Relaxed structures: C2/m Ta2Te3(20-1) on Fm-3m Cu(100)

3 cells of Ta2Te3(20-1) on 16 of Cu(100), with [010] along [011]; the film is strained by −1.7% and −4.4% in the plane and +3.3% along its normal. The learned potential PET-MAD placed the film on the substrate, for up to three pairs of terminations. DFT then relaxed up to 6 Å on each side of the interface, with the rest of the substrate held and the rest of the film rigid, and the same atoms of each slab alone.

The interface (112 Cu, 24 Ta and 36 Te atoms), relaxed in r2SCAN+rVV10:
172
Lattice="-10.0957 0 0 -5.0479 -10.0957 0 0 0 38.4" pbc="T T F"
Cu -12.62 -7.573 6.677
Cu -10.096 -7.573 6.677
Cu -7.572 -7.573 6.677
Cu -5.048 -7.573 6.677
Cu -10.096 -5.049 6.677
Cu -7.572 -5.049 6.677
Cu -5.048 -5.049 6.677
Cu -2.524 -5.049 6.677
Cu -10.096 -2.525 6.677
Cu -7.572 -2.525 6.677
Cu -5.048 -2.525 6.677
Cu -2.524 -2.525 6.677
Cu -7.572 -0.001 6.677
Cu -5.048 -0.001 6.677
Cu -2.524 -0.001 6.677
Cu 0 -0.001 6.677
Cu -13.882 -8.835 8.395
Cu -11.358 -8.835 8.395
Cu -8.834 -8.835 8.395
Cu -6.311 -8.835 8.395
Cu -11.358 -6.311 8.395
Cu -8.834 -6.311 8.395
Cu -6.311 -6.311 8.395
Cu -3.787 -6.311 8.395
Cu -11.358 -3.787 8.395
Cu -8.834 -3.787 8.395
Cu -6.311 -3.787 8.395
Cu -3.787 -3.787 8.395
Cu -8.834 -1.263 8.395
Cu -6.311 -1.263 8.395
Cu -3.787 -1.263 8.395
Cu -1.263 -1.263 8.395
Cu -12.619 -7.571 10.173
Cu -10.095 -7.571 10.173
Cu -7.571 -7.571 10.173
Cu -5.047 -7.571 10.173
Cu -10.095 -5.047 10.173
Cu -7.571 -5.047 10.173
Cu -5.047 -5.047 10.173
Cu -2.523 -5.047 10.173
Cu -10.095 -2.523 10.173
Cu -7.571 -2.523 10.173
Cu -5.047 -2.523 10.173
Cu -2.523 -2.523 10.173
Cu -7.571 0.001 10.173
Cu -5.047 0.001 10.173
Cu -2.523 0.001 10.173
Cu 0.001 0.001 10.173
Cu -13.882 -8.834 11.927
Cu -11.358 -8.834 11.927
Cu -8.834 -8.834 11.927
Cu -6.31 -8.834 11.927
Cu -11.358 -6.31 11.927
Cu -8.834 -6.31 11.927
Cu -6.31 -6.31 11.927
Cu -3.786 -6.31 11.927
Cu -11.358 -3.786 11.927
Cu -8.834 -3.786 11.927
Cu -6.31 -3.786 11.927
Cu -3.786 -3.786 11.927
Cu -8.834 -1.262 11.927
Cu -6.31 -1.262 11.927
Cu -3.786 -1.262 11.927
Cu -1.262 -1.262 11.927
Cu -12.628 -10.07 13.692
Cu -10.103 -10.074 13.692
Cu -7.565 -10.074 13.693
Cu -5.043 -10.07 13.694
Cu -12.621 -7.559 13.709
Cu -10.099 -7.551 13.716
Cu -5.048 -7.557 13.71
Cu -7.571 -7.549 13.716
Cu -12.619 -5.069 13.71
Cu -10.096 -5.066 13.71
Cu -7.569 -5.066 13.711
Cu -5.047 -5.069 13.71
Cu -10.086 -2.546 13.696
Cu -7.576 -2.547 13.698
Cu -5.057 -2.536 13.692
Cu -2.518 -2.535 13.689
Cu -8.832 -1.252 15.43
Cu -6.338 -1.253 15.42
Cu -3.787 -1.256 15.402
Cu -1.236 -1.257 15.417
Cu -13.884 -8.797 15.515
Cu -11.372 -8.795 15.497
Cu -8.836 -8.792 15.472
Cu -6.301 -8.793 15.493
Cu -3.784 -6.329 15.545
Cu -11.355 -3.822 15.482
Cu -8.83 -3.836 15.498
Cu -6.308 -3.824 15.487
Cu -3.785 -3.81 15.462
Cu -11.357 -6.31 15.556
Cu -8.837 -6.289 15.569
Cu -6.311 -6.306 15.562
Cu -10.101 -10.065 17.12
Cu -7.573 -10.066 17.115
Cu -5.046 -2.542 17.125
Cu -2.52 -2.542 17.124
Cu -12.621 -10.068 17.212
Cu -5.054 -10.067 17.201
Cu -10.094 -2.552 17.156
Cu -7.567 -2.55 17.163
Cu -10.079 -7.572 17.331
Cu -7.591 -7.57 17.329
Cu -5.007 -5.042 17.308
Cu -2.558 -5.041 17.297
Cu -12.607 -7.565 17.351
Cu -5.07 -7.564 17.351
Cu -10.136 -5.038 17.355
Cu -7.532 -5.037 17.358
Te -8.863 -1.301 19.192
Te -5.477 -1.25 19.302
Te -2.151 -1.244 19.307
Te -8.864 -7.911 19.935
Te -3.813 -4.571 19.927
Te -12.239 -7.919 19.971
Te -5.488 -7.919 19.968
Te -10.531 -4.565 19.953
Te -7.187 -4.568 19.955
Ta -7.186 -0.367 21.264
Ta -3.814 -0.356 21.302
Ta -0.441 -0.367 21.266
Ta -8.859 -2.884 21.534
Ta -5.491 -2.892 21.536
Ta -2.13 -2.892 21.535
Ta -12.231 -5.849 21.867
Ta -8.864 -5.845 21.872
Ta -5.492 -5.849 21.867
Ta -13.913 -8.295 22.196
Ta -10.554 -8.291 22.182
Ta -7.178 -8.291 22.183
Te -8.861 -0.801 23.437
Te -5.513 -0.808 23.436
Te -2.116 -0.809 23.436
Te -10.543 -4.159 23.455
Te -7.18 -4.162 23.455
Te -3.814 -4.167 23.455
Te -12.226 -7.386 24.231
Te -8.861 -7.386 24.231
Te -5.496 -7.386 24.231
Te -10.542 -1.713 26.714
Te -7.177 -1.713 26.714
Te -3.812 -1.713 26.714
Te -12.227 -4.977 27.498
Te -8.862 -4.977 27.498
Te -5.496 -4.977 27.498
Te -13.907 -8.298 27.607
Te -10.542 -8.298 27.607
Te -7.176 -8.298 27.607
Ta -8.862 -0.79 28.721
Ta -5.496 -0.79 28.721
Ta -2.131 -0.79 28.721
Ta -10.547 -3.285 29.049
Ta -7.182 -3.285 29.049
Ta -3.817 -3.285 29.049
Ta -10.541 -6.19 29.464
Ta -7.176 -6.19 29.464
Ta -3.811 -6.19 29.464
Ta -12.225 -8.669 29.805
Ta -8.86 -8.669 29.805
Ta -5.495 -8.669 29.805
Te -10.543 -1.171 30.925
Te -7.178 -1.171 30.925
Te -3.813 -1.171 30.925
Te -12.226 -4.497 31.02
Te -8.861 -4.497 31.02
Te -5.495 -4.497 31.02
Te -13.908 -7.749 31.832
Te -10.543 -7.749 31.832
Te -7.177 -7.749 31.832

The strained slab of C2/m Ta2Te3(20-1) alone (24 Ta and 36 Te atoms), relaxed in r2SCAN+rVV10:
60
Lattice="-10.0957 0 0 -5.0479 -10.0957 0 0 0 25.92" pbc="T T F"
Te -8.86 -1.286 6.691
Te -5.495 -1.286 6.691
Te -2.13 -1.286 6.691
Te -12.23 -7.864 7.476
Te -8.865 -7.864 7.476
Te -5.5 -7.864 7.476
Te -10.543 -4.531 7.465
Te -7.178 -4.531 7.465
Te -3.813 -4.531 7.465
Ta -7.174 -0.373 8.727
Ta -3.808 -0.373 8.727
Ta -0.443 -0.373 8.727
Ta -8.86 -2.836 9.033
Ta -5.495 -2.836 9.033
Ta -2.13 -2.836 9.033
Ta -12.23 -5.81 9.399
Ta -8.864 -5.81 9.399
Ta -5.499 -5.81 9.399
Ta -13.916 -8.26 9.661
Ta -10.55 -8.26 9.661
Ta -7.185 -8.26 9.661
Te -8.859 -0.751 10.909
Te -5.494 -0.751 10.909
Te -2.129 -0.751 10.909
Te -10.545 -4.115 10.97
Te -7.18 -4.115 10.97
Te -3.814 -4.115 10.97
Te -12.228 -7.378 11.723
Te -8.863 -7.378 11.723
Te -5.497 -7.378 11.723
Te -10.544 -1.705 14.205
Te -7.179 -1.705 14.205
Te -3.813 -1.705 14.205
Te -12.228 -4.969 14.989
Te -8.863 -4.969 14.989
Te -5.498 -4.969 14.989
Te -13.908 -8.29 15.098
Te -10.543 -8.29 15.098
Te -7.178 -8.29 15.098
Ta -8.863 -0.782 16.212
Ta -5.498 -0.782 16.212
Ta -2.132 -0.782 16.212
Ta -10.549 -3.277 16.54
Ta -7.184 -3.277 16.54
Ta -3.818 -3.277 16.54
Ta -10.543 -6.182 16.955
Ta -7.177 -6.182 16.955
Ta -3.812 -6.182 16.955
Ta -12.227 -8.661 17.297
Ta -8.861 -8.661 17.297
Ta -5.496 -8.661 17.297
Te -10.545 -1.163 18.416
Te -7.179 -1.163 18.416
Te -3.814 -1.163 18.416
Te -12.227 -4.489 18.511
Te -8.862 -4.489 18.511
Te -5.497 -4.489 18.511
Te -13.909 -7.741 19.324
Te -10.544 -7.741 19.324
Te -7.179 -7.741 19.324
